Relaxed crystal structures

Zr2TcIr (Fm-3m), relaxed in r2SCAN:
{"group": "Fm-3m", "cell": {"a": 6.556}, "sites": [["Zr", "8c", 0.25, 0.25, 0.25], ["Tc", "4a", 0, 0, 0], ["Ir", "4b", 0.5, 0.5, 0.5]]}
